Relaxed point defects in AgAlZn6Te2S6 (Pmn21)

Each is one defect in a periodic cell, named by the atoms that it adds and removes. Nearby atoms may have rearranged, and its site needn't be the most stable one. Unless it was free, the lattice is the bulk crystal's, which may come from another functional.

Zn in place of one S atom (Ag4Al4S23Te8Zn25, charge -2), relaxed in r2SCAN:
64
Lattice="-7.9368 0 6.4617 -7.9368 0 -6.4617 0 -13.7896 0" pbc="T T T"
Zn -5.75 -4.871 -4.151
S -6.072 -11.364 -3.885
S -9.769 -11.251 -3.896
S -9.937 -4.533 -3.877
Te -7.761 -7.628 -3.828
Te -8.01 -0.989 -3.774
Ag -11.826 -12.65 -3.211
Zn -11.811 -5.811 -3.242
Al -7.953 -12.291 -3.043
Zn -5.797 -9.169 -3.033
Zn -9.851 -9.042 -3.026
Zn -10.129 -2.367 -3.033
Zn -7.819 -4.849 -2.807
Zn -6.291 -2.865 -2.812
S -7.918 -12.364 -0.765
S -13.828 -2.305 -0.85
S -9.856 -9.181 -0.666
S -5.892 -9.181 -0.662
Te -11.979 -5.808 -0.684
S -10.112 -2.412 -0.668
S -2.143 -2.409 -0.685
Te -3.934 -12.692 -0.608
S -13.837 -9.178 -0.614
S -1.909 -9.181 -0.618
Te -3.938 -5.852 -0.607
Te -11.886 -12.754 -0.465
S -7.96 -5.682 -0.546
S -5.863 -2.373 -0.518
Ag -8.022 -1.031 -0.083
Zn -7.883 -7.995 -0.029
Zn -15.812 -7.92 0.025
Zn -9.757 -11.35 0.226
Zn -1.809 -11.354 0.211
Zn -14.004 -11.347 0.221
Zn -6.055 -11.349 0.189
Zn -9.883 -4.618 0.236
Zn -14.324 -4.41 0.17
Al -12.008 -1.553 0.226
Al -3.969 -1.423 0.201
Zn -3.909 -8.254 0.264
Zn -11.821 -8.202 0.251
Zn -6.045 -4.601 0.255
Zn -1.861 -4.579 0.251
S -12.2 -1.721 2.484
S -3.998 -1.29 2.456
S -9.8 -11.495 2.584
S -6.057 -11.425 2.558
S -11.753 -8.277 2.592
S -3.91 -8.147 2.605
Te -7.851 -8.032 2.577
S -9.814 -4.633 2.558
S -5.87 -4.623 2.579
Te -8.06 -1.113 2.662
Ag -11.995 -13.002 3.087
Zn -11.808 -5.877 3.179
Zn -7.868 -5.544 3.346
Zn -5.841 -2.404 3.305
Al -7.915 -12.4 3.421
Zn -10.222 -2.511 3.415
Zn -9.922 -9.328 3.494
Zn -5.768 -9.255 3.508
S -8.058 -5.721 5.633
S -7.902 -12.386 5.697
Ag -7.972 -1.071 6.417

Zn in place of one S atom (Ag4Al4S23Te8Zn25, charge -4), loosely relaxed in r2SCAN:
64
Lattice="-7.9368 0 6.4617 -7.9368 0 -6.4617 0 -13.7896 0" pbc="T T T"
S -9.593 -11.374 -3.921
Te -7.989 -7.896 -3.856
S -9.981 -4.598 -3.865
S -5.98 -4.634 -3.901
Te -7.954 -1.054 -3.73
Al -7.153 -11.601 -3.42
Ag -11.673 -12.696 -3.303
Ag -5.25 -13.37 -3.159
Zn -11.904 -5.806 -3.128
Zn -5.896 -2.472 -3.099
Zn -10.035 -9.296 -2.976
Zn -7.986 -5.511 -3.005
Zn -10.008 -2.413 -3.048
Zn -5.957 -9.425 -2.817
S -7.839 -12.249 -0.93
S -14.069 -9.078 -0.794
S -13.728 -2.423 -0.692
S -9.988 -2.436 -0.671
S -5.803 -2.398 -0.685
S -2.082 -2.344 -0.671
Te -11.917 -12.778 -0.592
Te -3.939 -12.694 -0.584
S -10.053 -9.21 -0.623
S -2.046 -9.162 -0.637
Te -11.906 -6.028 -0.555
Te -3.956 -5.765 -0.627
S -7.951 -5.633 -0.64
S -6.016 -9.063 -0.452
Ag -7.903 -0.869 -0.219
Zn -8.099 -7.987 -0.034
Zn -0.061 -7.937 -0.02
Ag -15.795 -1.035 0.027
Zn -9.711 -11.433 0.129
Al -11.844 -1.441 0.135
Zn -1.794 -11.356 0.232
Zn -6.11 -11.334 0.223
Zn -13.898 -4.603 0.188
Zn -9.91 -4.599 0.192
Al -3.962 -1.387 0.184
Zn -3.992 -8.206 0.29
Zn -6.065 -4.543 0.252
Zn -1.883 -4.492 0.265
Zn -14.449 -11.193 0.529
Zn -12.219 -9.323 0.745
Zn -12.731 -11.169 2.275
S -11.865 -1.579 2.407
S -3.961 -1.41 2.449
S -9.759 -11.394 2.516
S -5.985 -11.402 2.571
S -3.974 -8.106 2.618
Te -8.055 -7.941 2.579
S -9.875 -4.569 2.58
S -5.952 -4.618 2.603
Te -7.89 -1.068 2.584
S -12.007 -7.99 2.75
Zn -11.881 -5.734 3.179
Al -7.91 -12.302 3.362
Zn -5.905 -9.19 3.383
Zn -9.985 -2.396 3.442
Zn -5.792 -2.424 3.427
Zn -10.176 -9.256 3.461
Zn -7.939 -5.529 3.487
S -7.987 -12.444 5.585
S -7.958 -5.592 5.833

Zn in place of one S atom (Ag4Al4S23Te8Zn25, charge +1, atomic moments summing to 0.5 μB), relaxed in r2SCAN:
64
Lattice="-7.9368 0 6.4617 -7.9368 0 -6.4617 0 -13.7896 0" pbc="T T T"
S -9.861 -11.434 -3.889
Te -7.855 -8.043 -3.882
S -9.942 -4.672 -3.892
S -5.964 -4.633 -3.879
Te -8.019 -1.203 -3.778
Zn -5.845 -11.446 -3.673
Al -8.054 -12.497 -3.035
Zn -9.985 -9.25 -3.008
Zn -7.943 -5.571 -3.001
Zn -10.142 -2.52 -3.023
Zn -5.87 -2.477 -2.996
Zn -5.646 -9.074 -2.948
S -7.974 -12.408 -0.754
S -9.903 -9.15 -0.666
S -13.878 -9.123 -0.656
Te -11.929 -5.803 -0.66
Te -3.994 -5.824 -0.653
S -7.955 -5.627 -0.657
S -13.811 -2.388 -0.686
S -10.087 -2.39 -0.674
S -5.871 -2.387 -0.656
S -2.146 -2.384 -0.67
Te -4.034 -12.687 -0.564
S -5.954 -9.16 -0.631
S -1.983 -9.177 -0.631
Te -11.886 -12.707 -0.432
Zn -14.011 -11.345 -0.265
Zn -7.934 -7.925 -0.065
Ag -7.978 -1.059 -0.048
Zn -9.735 -11.287 0.206
Zn -6.156 -11.335 0.208
Zn -1.884 -11.348 0.224
Zn -11.865 -8.223 0.232
Zn -1.912 -4.553 0.23
Zn -14.015 -4.548 0.246
Zn -9.835 -4.548 0.234
Zn -6.076 -4.549 0.249
Al -11.954 -1.498 0.204
Al -4.008 -1.45 0.198
Zn -3.967 -8.256 0.259
S -9.768 -11.318 2.548
S -11.966 -1.448 2.474
S -3.997 -1.401 2.469
S -6.072 -11.383 2.575
S -3.929 -8.143 2.594
S -11.784 -8.018 2.563
Te -7.911 -7.939 2.561
S -9.892 -4.581 2.577
S -5.962 -4.613 2.587
Te -7.97 -1.068 2.681
Ag -11.57 -12.896 3.234
Zn -3.99 -5.826 3.189
Zn -11.87 -5.733 3.195
Ag -4.019 -12.775 3.254
Al -7.943 -12.343 3.398
Zn -5.828 -9.189 3.435
Zn -10.083 -2.432 3.447
Zn -5.843 -2.436 3.419
Zn -9.982 -9.17 3.498
Zn -7.935 -5.525 3.49
S -7.995 -12.41 5.684
S -7.957 -5.641 5.831
Zn -7.967 -7.944 6.432
Ag -7.964 -1.064 6.425

Zn in place of one S atom (Ag4Al4S23Te8Zn25, charge -1, atomic moments summing to 0.5 μB), relaxed in r2SCAN:
64
Lattice="-7.9368 0 6.4617 -7.9368 0 -6.4617 0 -13.7896 0" pbc="T T T"
Zn -5.761 -4.894 -4.051
S -6.076 -11.36 -3.88
S -9.778 -11.238 -3.889
S -9.966 -4.516 -3.896
Te -7.767 -7.626 -3.822
Te -8.077 -0.978 -3.783
Ag -11.831 -12.65 -3.215
Al -7.959 -12.274 -3.032
Zn -5.811 -9.173 -3.026
Zn -9.871 -9.037 -3.019
Zn -10.189 -2.356 -3.018
Zn -6.351 -2.785 -2.867
Zn -7.881 -4.878 -2.809
S -7.913 -12.371 -0.76
S -13.825 -2.384 -0.767
S -9.849 -9.186 -0.662
S -5.903 -9.178 -0.663
Te -11.848 -5.858 -0.729
Te -3.947 -5.842 -0.675
S -2.165 -2.387 -0.676
Te -3.942 -12.689 -0.598
S -13.846 -9.179 -0.632
S -1.894 -9.173 -0.622
S -7.941 -5.659 -0.563
S -10.113 -2.395 -0.649
S -5.887 -2.375 -0.571
Te -11.9 -12.751 -0.467
Zn -7.882 -7.988 -0.027
Zn -15.808 -7.926 0.038
Ag -8.01 -1.026 -0.046
Zn -14.004 -4.582 0.056
Zn -9.753 -11.361 0.223
Zn -1.812 -11.354 0.217
Zn -14.018 -11.349 0.227
Zn -6.057 -11.349 0.198
Zn -11.834 -8.264 0.231
Zn -3.909 -8.258 0.22
Zn -1.884 -4.551 0.227
Al -4.006 -1.413 0.199
Zn -9.823 -4.562 0.255
Zn -6.042 -4.57 0.252
Al -12.003 -1.529 0.251
S -12.21 -1.708 2.504
S -4.059 -1.298 2.465
S -9.805 -11.487 2.581
S -6.063 -11.421 2.563
S -11.762 -8.288 2.57
S -3.911 -8.132 2.566
Te -7.861 -8.005 2.588
S -9.813 -4.628 2.573
S -5.888 -4.627 2.58
Te -8.068 -1.121 2.69
Ag -11.991 -12.982 3.102
Zn -11.723 -5.953 3.098
Zn -3.901 -5.813 3.154
Al -7.921 -12.391 3.428
Zn -7.87 -5.54 3.415
Zn -10.236 -2.495 3.434
Zn -5.875 -2.423 3.358
Zn -9.919 -9.331 3.494
Zn -5.768 -9.252 3.481
S -7.908 -12.391 5.703
S -7.978 -5.664 5.732
Ag -7.972 -1.077 6.404

Zn in place of one S atom (Ag4Al4S23Te8Zn25, charge -3, atomic moments summing to 0.5 μB), relaxed in r2SCAN:
64
Lattice="-7.9368 0 6.4617 -7.9368 0 -6.4617 0 -13.7896 0" pbc="T T T"
Zn -7.889 -7.918 -6.412
Zn -5.81 -4.887 -4.138
S -6.09 -11.379 -3.883
S -9.796 -11.324 -3.909
S -9.949 -4.569 -3.873
Te -7.837 -7.699 -3.813
Te -7.951 -1.031 -3.761
Zn -11.837 -5.816 -3.255
Ag -11.843 -12.686 -3.219
Al -7.973 -12.337 -3.063
Zn -5.837 -9.173 -3.058
Zn -9.862 -9.117 -3.04
Zn -10.075 -2.396 -3.049
Zn -6.147 -2.911 -2.859
Zn -7.781 -4.923 -2.812
S -13.788 -2.254 -0.862
S -7.926 -12.364 -0.776
S -9.872 -9.168 -0.654
S -5.911 -9.188 -0.674
Te -11.999 -5.808 -0.688
S -10.091 -2.416 -0.679
S -2.139 -2.416 -0.684
Te -3.941 -12.699 -0.598
S -13.855 -9.182 -0.606
S -1.927 -9.183 -0.614
Te -3.953 -5.858 -0.598
Te -11.88 -12.713 -0.489
S -7.994 -5.679 -0.513
S -5.863 -2.372 -0.509
Ag -8.02 -1.031 -0.082
Zn -7.895 -7.984 -0.038
Zn -14.013 -11.351 0.232
Zn -6.062 -11.354 0.181
Zn -1.812 -11.36 0.211
Zn -9.752 -11.327 0.217
Zn -14.314 -4.341 0.197
Al -11.958 -1.503 0.216
Al -3.971 -1.439 0.201
Zn -3.932 -8.261 0.269
Zn -11.84 -8.196 0.259
Zn -9.918 -4.617 0.257
Zn -6.068 -4.6 0.256
Zn -1.863 -4.601 0.262
S -12.082 -1.545 2.459
S -3.953 -1.314 2.452
S -9.757 -11.462 2.57
S -6.05 -11.419 2.554
S -11.773 -8.288 2.6
S -3.927 -8.161 2.608
Te -7.866 -8.021 2.576
S -9.835 -4.631 2.577
S -5.893 -4.605 2.583
Te -8.032 -1.106 2.667
Ag -11.929 -12.887 3.09
Zn -11.87 -5.862 3.183
Zn -5.814 -2.388 3.299
Al -7.898 -12.399 3.418
Zn -7.882 -5.528 3.356
Zn -10.214 -2.5 3.407
Zn -9.933 -9.311 3.5
Zn -5.782 -9.252 3.515
S -8.045 -5.716 5.642
S -7.904 -12.39 5.693
Ag -7.964 -1.083 6.435

Zn in place of one S atom (Ag4Al4S23Te8Zn25, charge -5, atomic moments summing to 0.5 μB), loosely relaxed in r2SCAN:
64
Lattice="-7.9368 0 6.4617 -7.9368 0 -6.4617 0 -13.7896 0" pbc="T T T"
S -9.62 -11.376 -3.941
Te -7.949 -7.895 -3.877
S -10.005 -4.63 -3.866
S -5.985 -4.61 -3.892
Te -7.986 -1.05 -3.706
Al -7.114 -11.6 -3.435
Ag -11.663 -12.695 -3.285
Ag -5.236 -13.366 -3.155
Zn -11.911 -5.854 -3.131
Zn -10.025 -2.442 -3.067
Zn -5.902 -2.432 -3.089
Zn -9.991 -9.295 -2.998
Zn -7.987 -5.514 -3.007
Zn -5.907 -9.466 -2.831
S -7.899 -12.275 -0.83
S -14.093 -9.057 -0.814
S -9.996 -9.189 -0.656
S -10.002 -2.452 -0.68
S -13.743 -2.429 -0.688
S -5.812 -2.396 -0.674
S -2.093 -2.336 -0.664
Te -11.933 -12.792 -0.583
Te -3.965 -12.693 -0.591
S -2.03 -9.159 -0.642
Te -11.913 -6.031 -0.552
Te -3.958 -5.777 -0.62
S -7.937 -5.604 -0.645
S -5.964 -9.095 -0.456
Ag -7.917 -0.895 -0.202
Zn -8.042 -7.985 -0.11
Zn -0.059 -7.916 -0.029
Al -11.849 -1.449 0.128
Ag -15.795 -1.025 0.051
Zn -9.76 -11.408 0.18
Zn -1.813 -11.356 0.221
Zn -6.148 -11.346 0.247
Zn -13.903 -4.604 0.196
Zn -9.911 -4.607 0.19
Al -3.976 -1.374 0.185
Zn -3.967 -8.231 0.29
Zn -6.061 -4.536 0.26
Zn -1.898 -4.484 0.266
Zn -14.444 -11.142 0.539
Zn -12.162 -9.372 0.675
Zn -12.655 -11.184 2.237
S -11.863 -1.581 2.401
S -3.982 -1.41 2.45
Te -8.043 -7.919 2.544
S -9.768 -11.363 2.564
S -5.992 -11.407 2.592
S -3.967 -8.132 2.615
S -9.882 -4.571 2.58
S -5.947 -4.62 2.611
Te -7.91 -1.069 2.606
S -11.998 -7.98 2.732
Zn -11.893 -5.741 3.181
Al -7.919 -12.293 3.379
Zn -5.922 -9.188 3.381
Zn -9.994 -2.402 3.447
Zn -5.81 -2.425 3.431
Zn -10.163 -9.203 3.46
Zn -7.942 -5.526 3.484
S -7.987 -12.442 5.597
S -7.97 -5.563 5.827

Zn in place of one Te atom (Ag4Al4S24Te7Zn25, charge +2), relaxed in r2SCAN:
64
Lattice="-7.9368 0 6.4617 -7.9368 0 -6.4617 0 -13.7896 0" pbc="T T T"
Zn -8.025 -0.549 -4.387
S -9.834 -11.359 -3.9
S -6.041 -11.367 -3.891
Te -7.939 -7.966 -3.886
S -9.92 -4.675 -3.882
S -5.95 -4.676 -3.882
Ag -11.905 -12.707 -3.229
Al -7.941 -12.111 -3.011
Zn -10.038 -9.179 -2.972
Zn -5.839 -9.18 -2.973
Zn -7.934 -5.564 -2.937
Zn -10.516 -2.774 -2.852
Zn -5.346 -2.776 -2.855
S -7.936 -12.4 -0.798
Te -11.894 -5.844 -0.654
Te -3.98 -5.839 -0.651
S -10.044 -2.405 -0.666
S -5.828 -2.41 -0.67
S -13.888 -9.161 -0.643
S -9.915 -9.18 -0.636
S -5.956 -9.182 -0.637
S -1.986 -9.158 -0.644
S -7.936 -5.664 -0.619
S -13.771 -2.405 -0.626
S -2.101 -2.41 -0.628
Te -11.905 -12.704 -0.507
Te -3.972 -12.701 -0.507
Ag -7.933 -1.046 -0.181
Zn -7.934 -7.99 -0.005
Zn -14.017 -11.311 0.216
Zn -9.765 -11.35 0.22
Zn -6.109 -11.349 0.225
Zn -1.851 -11.308 0.207
Zn -13.984 -4.605 0.227
Zn -1.883 -4.609 0.229
Al -11.909 -1.42 0.21
Al -3.964 -1.424 0.21
Zn -11.901 -8.273 0.257
Zn -3.972 -8.27 0.257
Zn -9.81 -4.604 0.265
Zn -6.064 -4.605 0.269
S -11.919 -1.369 2.49
S -3.945 -1.369 2.493
S -9.795 -11.405 2.57
S -6.075 -11.406 2.574
S -11.886 -8.149 2.595
S -3.988 -8.146 2.595
Te -7.934 -7.955 2.602
S -9.924 -4.597 2.6
S -5.947 -4.595 2.603
Te -7.936 -1.068 2.63
Ag -11.891 -12.708 3.232
Zn -11.858 -5.873 3.2
Zn -4.014 -5.871 3.198
Al -7.935 -12.327 3.431
Zn -10.033 -2.426 3.439
Zn -5.835 -2.425 3.445
Zn -10.015 -9.24 3.48
Zn -5.855 -9.241 3.481
Zn -7.936 -5.522 3.486
S -7.933 -12.364 5.726
S -7.934 -5.651 5.826
Ag -7.94 -1.052 5.991
Zn -7.935 -7.973 6.417

Zn in place of one Te atom (Ag4Al4S24Te7Zn25, charge -2), relaxed in r2SCAN:
64
Lattice="-7.9368 0 6.4617 -7.9368 0 -6.4617 0 -13.7896 0" pbc="T T T"
S -9.821 -11.292 -3.886
S -6.051 -11.292 -3.883
Te -7.937 -7.906 -3.852
S -9.978 -4.663 -3.878
S -5.895 -4.662 -3.876
Zn -7.938 -1.052 -3.67
Zn -9.866 -2.28 -3.307
Zn -6.011 -2.282 -3.297
Al -7.936 -12.495 -3.225
Zn -10.031 -9.182 -2.985
Zn -5.842 -9.181 -2.983
Zn -7.937 -5.436 -2.99
S -7.935 -12.392 -0.839
S -10.059 -2.412 -0.736
S -5.817 -2.409 -0.733
S -13.898 -9.189 -0.645
S -9.919 -9.182 -0.628
S -5.955 -9.182 -0.627
S -1.977 -9.189 -0.644
Te -11.889 -5.836 -0.646
Te -3.985 -5.836 -0.646
S -7.937 -5.633 -0.627
S -13.762 -2.39 -0.592
S -2.113 -2.389 -0.593
Te -11.898 -12.708 -0.543
Te -3.982 -12.708 -0.543
Ag -7.939 -1.072 -0.234
Zn -7.937 -7.957 -0.061
Zn -9.729 -11.398 0.198
Zn -6.144 -11.398 0.203
Zn -9.813 -4.49 0.249
Zn -6.06 -4.488 0.25
Al -11.83 -1.461 0.235
Al -4.044 -1.46 0.235
Zn -14.008 -11.364 0.264
Zn -1.866 -11.367 0.261
Zn -11.907 -8.266 0.254
Zn -3.967 -8.266 0.254
Zn -13.984 -4.584 0.28
Zn -1.89 -4.582 0.278
S -11.806 -1.42 2.479
S -4.068 -1.42 2.48
S -9.788 -11.422 2.584
S -6.085 -11.422 2.589
S -11.868 -8.145 2.596
S -4.006 -8.144 2.596
Te -7.937 -7.959 2.574
S -9.907 -4.616 2.608
S -5.967 -4.618 2.609
Te -7.94 -1.1 2.65
Ag -11.968 -12.766 3.167
Ag -3.897 -12.767 3.167
Zn -11.899 -5.827 3.18
Zn -3.972 -5.825 3.18
Al -7.937 -12.388 3.466
Zn -10.009 -9.261 3.47
Zn -5.865 -9.259 3.469
Zn -7.937 -5.527 3.49
Zn -10.037 -2.439 3.498
Zn -5.838 -2.44 3.497
S -7.936 -12.411 5.759
S -7.937 -5.662 5.833
Ag -7.936 -1.09 6.437
Zn -7.937 -7.983 6.46

Zn in place of one Te atom (Ag4Al4S24Te7Zn25, charge -4), loosely relaxed in r2SCAN:
64
Lattice="-7.9368 0 6.4617 -7.9368 0 -6.4617 0 -13.7896 0" pbc="T T T"
Ag -7.933 -1.057 -6.44
Zn -7.937 -7.994 -6.158
S -9.816 -11.44 -3.884
S -6.058 -11.446 -3.883
Zn -7.946 -7.981 -3.898
S -9.951 -4.569 -3.867
S -5.921 -4.569 -3.867
Te -7.939 -1.081 -3.706
Zn -11.851 -5.854 -3.256
Zn -4.015 -5.846 -3.256
Ag -11.903 -12.704 -3.227
Ag -3.967 -12.707 -3.22
Zn -6.027 -9.045 -3.073
Zn -7.934 -5.8 -3.051
Al -7.938 -12.295 -3.021
Zn -9.85 -9.047 -3.035
Zn -10.083 -2.444 -3.002
Zn -5.789 -2.442 -3.005
Zn -7.928 -7.992 -1.558
S -7.935 -12.387 -0.734
S -13.907 -9.18 -0.658
S -1.978 -9.174 -0.655
S -10.048 -9.259 -0.587
S -5.838 -9.249 -0.603
Te -11.887 -5.85 -0.615
Te -3.986 -5.847 -0.615
S -7.934 -5.456 -0.599
S -13.766 -2.402 -0.63
S -10.081 -2.364 -0.633
S -5.791 -2.364 -0.636
S -2.107 -2.4 -0.626
Te -11.932 -12.714 -0.495
Te -3.961 -12.706 -0.49
Ag -7.932 -1.054 -0.03
Al -11.925 -1.421 0.233
Al -3.95 -1.417 0.232
Zn -14.062 -11.292 0.254
Zn -9.782 -11.327 0.256
Zn -6.104 -11.305 0.264
Zn -1.822 -11.287 0.253
Zn -11.932 -8.333 0.304
Zn -3.958 -8.329 0.303
Zn -13.997 -4.615 0.267
Zn -1.876 -4.614 0.268
Zn -9.795 -4.549 0.298
Zn -6.075 -4.547 0.3
Te -7.941 -7.95 2.392
S -11.877 -1.373 2.504
S -3.992 -1.373 2.504
S -9.784 -11.398 2.615
S -6.094 -11.393 2.623
S -11.859 -8.127 2.627
S -4.013 -8.133 2.628
S -9.938 -4.619 2.646
S -5.93 -4.623 2.648
Te -7.938 -1.095 2.726
Al -7.939 -12.336 3.473
Zn -9.93 -9.125 3.482
Zn -5.948 -9.118 3.48
Zn -7.936 -5.655 3.488
Zn -10.073 -2.467 3.479
Zn -5.798 -2.469 3.474
S -7.941 -12.404 5.739
S -7.937 -5.619 5.811

Zn in place of one Te atom (Ag4Al4S24Te7Zn25, charge +1, atomic moments summing to 0.5 μB), relaxed in r2SCAN:
64
Lattice="-7.9368 0 6.4617 -7.9368 0 -6.4617 0 -13.7896 0" pbc="T T T"
S -9.816 -11.337 -3.901
S -6.015 -11.332 -3.911
Te -7.934 -7.953 -3.895
S -9.951 -4.711 -3.895
S -5.955 -4.688 -3.902
Zn -8.316 -0.897 -3.815
Al -7.902 -12.248 -3.115
Zn -10.079 -2.569 -3.096
Zn -10.032 -9.18 -2.976
Zn -5.843 -9.18 -2.977
Zn -7.958 -5.553 -2.962
Zn -5.39 -2.764 -2.89
S -7.924 -12.376 -0.836
S -13.885 -9.168 -0.654
S -1.987 -9.158 -0.658
S -10.064 -2.402 -0.734
S -5.848 -2.376 -0.698
S -9.918 -9.178 -0.637
S -5.956 -9.178 -0.638
Te -11.893 -5.83 -0.646
Te -3.983 -5.831 -0.65
S -7.944 -5.64 -0.628
S -13.808 -2.372 -0.595
S -2.113 -2.397 -0.621
Te -11.899 -12.705 -0.536
Te -3.962 -12.692 -0.528
Ag -7.998 -1.018 -0.188
Zn -7.938 -7.975 -0.042
Zn -9.752 -11.363 0.202
Zn -6.109 -11.359 0.214
Zn -14.01 -11.328 0.21
Zn -1.836 -11.31 0.221
Zn -11.902 -8.265 0.25
Zn -13.988 -4.585 0.206
Zn -1.881 -4.604 0.238
Zn -9.815 -4.541 0.249
Al -11.898 -1.43 0.185
Al -3.982 -1.411 0.22
Zn -3.973 -8.268 0.253
Zn -6.067 -4.562 0.255
S -11.919 -1.377 2.477
S -3.97 -1.418 2.487
S -9.778 -11.401 2.564
S -6.072 -11.408 2.575
S -11.885 -8.142 2.589
S -3.989 -8.146 2.589
Te -7.933 -7.951 2.573
S -9.926 -4.581 2.598
S -5.96 -4.594 2.596
Te -7.924 -1.069 2.632
Ag -11.889 -12.706 3.208
Ag -3.946 -12.742 3.189
Zn -11.857 -5.867 3.2
Zn -4.019 -5.86 3.204
Al -7.929 -12.343 3.449
Zn -10.007 -9.237 3.464
Zn -5.859 -9.24 3.469
Zn -7.942 -5.527 3.475
Zn -10.019 -2.397 3.453
Zn -5.832 -2.431 3.484
S -7.93 -12.39 5.743
S -7.938 -5.656 5.816
Ag -7.981 -1.041 6.31
Zn -7.933 -7.98 6.408

Zn in place of one Te atom (Ag4Al4S24Te7Zn25, charge -1, atomic moments summing to 0.5 μB), relaxed in r2SCAN:
64
Lattice="-7.9368 0 6.4617 -7.9368 0 -6.4617 0 -13.7896 0" pbc="T T T"
S -9.838 -11.299 -3.891
S -6.034 -11.302 -3.887
Te -7.937 -7.947 -3.877
S -9.954 -4.696 -3.886
S -5.921 -4.698 -3.886
Zn -7.936 -1.007 -3.635
Al -7.938 -12.416 -3.217
Zn -9.811 -2.456 -3.16
Zn -6.069 -2.459 -3.155
Zn -10.038 -9.18 -2.985
Zn -5.836 -9.182 -2.984
Zn -7.937 -5.518 -2.986
S -7.936 -12.358 -0.845
S -13.893 -9.177 -0.653
S -1.98 -9.178 -0.652
Te -3.978 -5.833 -0.652
S -10.045 -2.4 -0.702
S -5.827 -2.403 -0.698
S -9.922 -9.169 -0.637
S -5.952 -9.169 -0.637
Te -11.896 -5.832 -0.649
S -7.937 -5.645 -0.634
S -13.779 -2.387 -0.61
S -2.095 -2.388 -0.61
Te -11.898 -12.71 -0.543
Te -3.983 -12.711 -0.542
Ag -7.936 -1.018 -0.2
Zn -7.937 -7.969 -0.051
Zn -9.739 -11.368 0.201
Zn -6.134 -11.367 0.204
Zn -9.811 -4.525 0.241
Zn -6.061 -4.527 0.245
Al -11.87 -1.453 0.23
Al -4.004 -1.453 0.232
Zn -14.007 -11.346 0.255
Zn -1.867 -11.349 0.251
Zn -11.908 -8.266 0.252
Zn -3.965 -8.266 0.252
Zn -13.99 -4.586 0.258
Zn -1.883 -4.587 0.257
S -11.951 -1.458 2.487
S -3.924 -1.455 2.49
S -9.794 -11.411 2.579
S -6.079 -11.412 2.582
S -11.88 -8.122 2.592
S -3.996 -8.12 2.592
Te -7.938 -7.958 2.573
S -9.905 -4.589 2.598
S -5.97 -4.591 2.601
Te -7.94 -1.087 2.655
Ag -11.944 -12.786 3.164
Ag -3.92 -12.782 3.164
Zn -11.872 -5.812 3.186
Zn -4.001 -5.811 3.19
Al -7.937 -12.363 3.457
Zn -10.021 -9.243 3.465
Zn -5.854 -9.243 3.464
Zn -7.938 -5.528 3.48
Zn -10.083 -2.402 3.469
Zn -5.793 -2.402 3.468
S -7.935 -12.382 5.751
S -7.937 -5.656 5.821
Zn -7.936 -7.978 6.434
Ag -7.936 -1.053 6.352

Zn in place of one Te atom (Ag4Al4S24Te7Zn25, charge -3, atomic moments summing to 0.6 μB), loosely relaxed in r2SCAN:
64
Lattice="-7.9368 0 6.4617 -7.9368 0 -6.4617 0 -13.7896 0" pbc="T T T"
Ag -7.934 -1.058 -6.451
Zn -7.936 -7.997 -6.156
S -9.783 -11.324 -3.869
S -6.079 -11.35 -3.868
Zn -7.939 -7.961 -3.864
S -9.933 -4.6 -3.861
S -5.956 -4.625 -3.864
Te -7.937 -1.066 -3.715
Ag -11.841 -12.688 -3.239
Ag -4.016 -12.703 -3.234
Al -7.936 -12.271 -3.016
Zn -9.946 -8.923 -3.024
Zn -5.946 -8.95 -3.047
Zn -7.958 -5.693 -2.967
Zn -5.8 -2.474 -3.003
Zn -10.077 -2.448 -2.996
Zn -7.93 -7.997 -1.455
S -7.935 -12.399 -0.733
S -13.896 -9.182 -0.653
S -1.977 -9.178 -0.653
S -10.013 -9.259 -0.606
S -5.855 -9.264 -0.611
Te -11.9 -5.858 -0.637
Te -3.975 -5.857 -0.636
S -7.936 -5.537 -0.601
S -13.768 -2.413 -0.628
S -10.067 -2.387 -0.628
S -5.805 -2.385 -0.635
S -2.105 -2.413 -0.625
Te -11.926 -12.722 -0.495
Te -3.953 -12.72 -0.49
Ag -7.933 -1.057 -0.018
Al -11.92 -1.438 0.232
Al -3.953 -1.436 0.231
Zn -14.05 -11.299 0.259
Zn -9.776 -11.344 0.255
Zn -6.099 -11.341 0.262
Zn -1.823 -11.296 0.257
Zn -11.912 -8.331 0.276
Zn -3.961 -8.331 0.273
Zn -14.003 -4.617 0.256
Zn -9.82 -4.573 0.273
Zn -6.053 -4.566 0.271
Zn -1.872 -4.616 0.26
Te -7.937 -7.964 2.409
S -11.9 -1.395 2.506
S -3.978 -1.382 2.506
S -9.791 -11.425 2.612
S -6.083 -11.425 2.618
S -11.82 -8.118 2.604
S -4.061 -8.108 2.603
S -9.93 -4.608 2.62
S -5.951 -4.602 2.619
Te -7.943 -1.096 2.726
Zn -11.918 -5.841 3.188
Zn -3.963 -5.829 3.188
Al -7.938 -12.346 3.48
Zn -9.921 -9.174 3.482
Zn -5.954 -9.175 3.483
Zn -7.938 -5.652 3.491
Zn -10.073 -2.458 3.478
Zn -5.802 -2.452 3.474
S -7.937 -12.4 5.749
S -7.939 -5.638 5.82
